Relaxed surfaces of GaO (Pbca)

Miller indices refer to the conventional cell with roughly a = 5.0 Å, b = 8.4 Å, c = 5.5 Å. A slab's termination, or an adsorbate's site, needn't be the most stable one. Unless it was free, the lattice is the bulk crystal's, which may come from another functional.

A (001) slab (16 Ga and 16 O atoms), relaxed in r2SCAN:
32
Lattice="5.0105 0 0 0 8.3606 0 0 0 23.5055" pbc="T T F"
O 3.013 2.552 6.976
O 4.503 6.732 6.976
Ga 4.596 3.116 7.543
Ga 2.919 7.296 7.543
Ga 2.292 1.218 7.965
Ga 0.214 5.399 7.965
O 0.493 1.647 8.316
O 2.012 5.827 8.316
O 3.014 1.6 9.72
O 4.501 5.78 9.72
Ga 4.81 1.085 10.008
Ga 2.706 5.265 10.008
Ga 2.302 3.001 10.762
Ga 0.203 7.181 10.762
O 0.504 2.504 11.053
O 2.001 6.685 11.053
O 3.01 2.504 12.452
O 4.506 6.685 12.452
Ga 4.807 3.001 12.743
Ga 2.709 7.181 12.743
Ga 2.304 1.085 13.497
Ga 0.201 5.265 13.497
O 0.509 1.6 13.785
O 1.996 5.78 13.785
O 2.998 1.647 15.19
O 4.517 5.827 15.19
Ga 4.797 1.218 15.541
Ga 2.719 5.399 15.541
Ga 2.091 3.116 15.963
Ga 0.414 7.296 15.963
O 0.507 2.552 16.53
O 1.998 6.732 16.53

A (111) slab (32 Ga and 32 O atoms), relaxed in r2SCAN:
64
Lattice="7.4163 0 0 3.3852 9.1403 0 0 0 27.2379" pbc="T T F"
O 1.566 0.378 6.931
O 9.484 8.573 7.392
O 5.998 3.769 7.557
Ga 3.04 0.579 7.865
Ga 7.491 0.432 7.986
Ga 4.92 4.964 8.26
O 6.874 7.97 8.349
Ga 8.674 7.486 8.528
O 3.238 4.16 8.64
Ga 9.024 5.072 8.71
Ga 6.763 2.605 8.756
Ga 5.435 7.11 9.156
Ga 3.604 2.4 9.323
O 4.175 8.426 9.476
O 8.025 3.834 9.635
O 5.295 2.697 10.067
O 8.92 7.974 10.362
O 2.606 2.239 10.924
O 6.199 6.865 10.875
Ga 3.226 8.265 11.079
Ga 1.322 3.556 11.38
Ga 7.496 8.04 11.574
O 3.522 6.475 11.689
Ga 5.57 3.383 11.802
Ga 5.244 5.769 12.071
O 7.286 2.658 12.154
Ga 3.331 1.082 12.251
Ga 2.09 5.563 12.514
Ga 7.566 0.871 12.72
O 8.228 6.901 12.901
O 4.59 2.284 12.989
O 1.884 1.117 13.46
O 5.532 6.53 13.778
O 2.826 5.364 14.249
O 6.605 0.746 14.337
Ga 7.266 6.776 14.518
Ga 5.326 2.084 14.724
Ga 4.085 6.566 14.987
O 7.547 4.989 15.083
Ga 2.173 1.879 15.167
Ga 1.846 4.264 15.436
O 3.894 1.172 15.549
Ga 3.305 8.747 15.664
Ga 6.094 4.091 15.858
Ga 7.576 8.523 16.159
O 4.81 5.408 16.313
O 1.217 0.783 16.363
O 9.298 8.813 16.876
O 2.121 4.95 17.171
O 6.807 3.813 17.603
O 6.626 8.361 17.762
Ga 3.812 5.247 17.915
Ga 1.981 0.537 18.082
Ga 5.809 2.575 18.528
Ga 8.07 5.042 18.482
O 4.178 3.487 18.598
Ga 6.158 0.161 18.71
O 3.928 8.817 18.889
Ga 2.496 2.683 18.978
Ga 7.341 7.215 19.252
Ga 4.376 7.068 19.372
O 8.834 3.878 19.681
O 8.733 8.215 19.846
O 5.85 7.27 20.307

A (100) slab (24 Ga and 24 O atoms), relaxed in r2SCAN:
48
Lattice="5.4677 0 0 0 8.3606 0 0 0 27.5105" pbc="T T F"
O 2.194 1.419 7.07
O 4.928 2.761 7.07
Ga 0.469 1.364 7.565
Ga 3.203 2.816 7.565
Ga 2.409 5.161 7.647
Ga 5.143 7.379 7.647
O 0.729 5.891 8.081
O 3.463 6.65 8.081
O 0.581 1.571 9.508
O 3.314 2.609 9.508
Ga 0.317 5.28 9.869
Ga 3.051 7.261 9.869
Ga 2.296 1.175 10.167
Ga 5.029 3.005 10.167
O 2.044 5.788 10.514
O 4.778 6.753 10.514
O 2.026 1.633 11.993
O 4.76 2.547 11.993
Ga 2.342 5.297 12.323
Ga 5.076 7.244 12.323
Ga 0.341 1.147 12.701
Ga 3.075 3.033 12.701
O 0.654 5.826 13.011
O 3.388 6.715 13.011
O 0.654 1.646 14.5
O 3.388 2.535 14.5
Ga 0.341 5.328 14.809
Ga 3.075 7.213 14.809
Ga 2.342 1.117 15.187
Ga 5.076 3.064 15.187
O 2.026 5.813 15.517
O 4.76 6.728 15.517
O 2.044 1.608 16.996
O 4.778 2.573 16.996
Ga 2.296 5.356 17.344
Ga 5.029 7.185 17.344
Ga 0.317 1.1 17.641
Ga 3.051 3.08 17.641
O 0.581 5.751 18.002
O 3.314 6.789 18.002
O 0.729 1.711 19.43
O 3.463 2.47 19.43
Ga 2.409 0.981 19.863
Ga 5.143 3.199 19.863
Ga 0.469 5.545 19.946
Ga 3.203 6.996 19.946
O 2.194 5.599 20.441
O 4.928 6.942 20.441

A (012) slab (32 Ga and 32 O atoms), relaxed in r2SCAN:
64
Lattice="5.0105 0 0 0 17.5924 0 0 0 24.2242" pbc="T T F"
Ga 0.277 3.895 6.91
O 3.039 8.725 7.17
O 3.183 0.41 7.541
O 1.766 12.628 7.745
O 2.013 3.486 7.966
Ga 0.131 11.986 7.952
Ga 2.04 7.598 8.139
Ga 4.179 9.72 8.123
Ga 2.323 1.705 8.46
Ga 4.507 17.24 8.461
O 4.535 4.879 8.577
Ga 2.698 5.181 8.592
O 0.587 8.564 8.845
O 4.333 13.475 8.803
O 0.607 1.103 8.891
Ga 2.572 13.03 9.341
Ga 0.064 15.049 9.517
O 3.399 9.541 9.92
O 1.856 14.702 9.967
O 3.141 1.428 10.183
Ga 0.24 4.322 10.222
O 1.997 4.949 10.335
Ga 4.923 2.013 10.427
Ga 0.003 8.84 10.653
Ga 2.512 11.033 10.696
O 0.75 10.516 11.172
O 4.383 14.94 11.299
Ga 2.618 15.578 11.497
Ga 2.464 0.404 11.624
O 4.492 5.396 11.555
O 0.676 0.948 11.762
Ga 2.749 4.931 12.053
Ga 0.244 6.988 12.172
O 3.181 10.972 12.462
Ga 4.969 11.515 12.6
O 1.987 6.524 12.669
Ga 0.113 13.934 12.727
O 1.878 14.572 12.925
O 3.256 1.404 13.052
Ga 0.007 0.887 13.528
Ga 2.508 3.08 13.571
Ga 2.418 9.907 13.797
O 4.503 6.971 13.889
Ga 2.745 7.597 14.003
O 0.636 10.491 14.041
O 0.894 2.378 14.304
O 4.361 14.81 14.257
Ga 2.569 14.464 14.707
Ga 0.067 16.482 14.883
O 3.112 10.817 15.333
O 3.092 3.356 15.379
O 1.827 16.037 15.421
Ga 0.192 6.739 15.632
O 2.03 7.04 15.648
Ga 4.828 10.215 15.765
Ga 2.002 12.273 15.763
Ga 1.673 2.199 16.102
Ga 4.545 4.322 16.085
O 4.519 8.434 16.258
Ga 2.637 17.526 16.273
O 4.272 16.884 16.479
O 0.678 11.51 16.683
O 0.534 3.194 17.055
Ga 2.782 8.025 17.314
